Relaxed crystal structures

Pt13B2 (P-1), relaxed in r2SCAN:
{"group": "P-1", "cell": {"a": 5.322, "b": 6.13, "c": 7.285, "alpha": 98.58, "beta": 94.05, "gamma": 102.51}, "sites": [["Pt", "1a", 0, 0, 0], ["Pt", "2i", 0.0785, 0.387, 0.8464], ["Pt", "2i", 0.1582, 0.7664, 0.6915], ["Pt", "2i", 0.2313, 0.1557, 0.5479], ["Pt", "2i", 0.3063, 0.5478, 0.3854], ["Pt", "2i", 0.3868, 0.9184, 0.2307], ["Pt", "2i", 0.4695, 0.3115, 0.072], ["B", "2i", 0.2182, 0.2006, 0.2669]]}
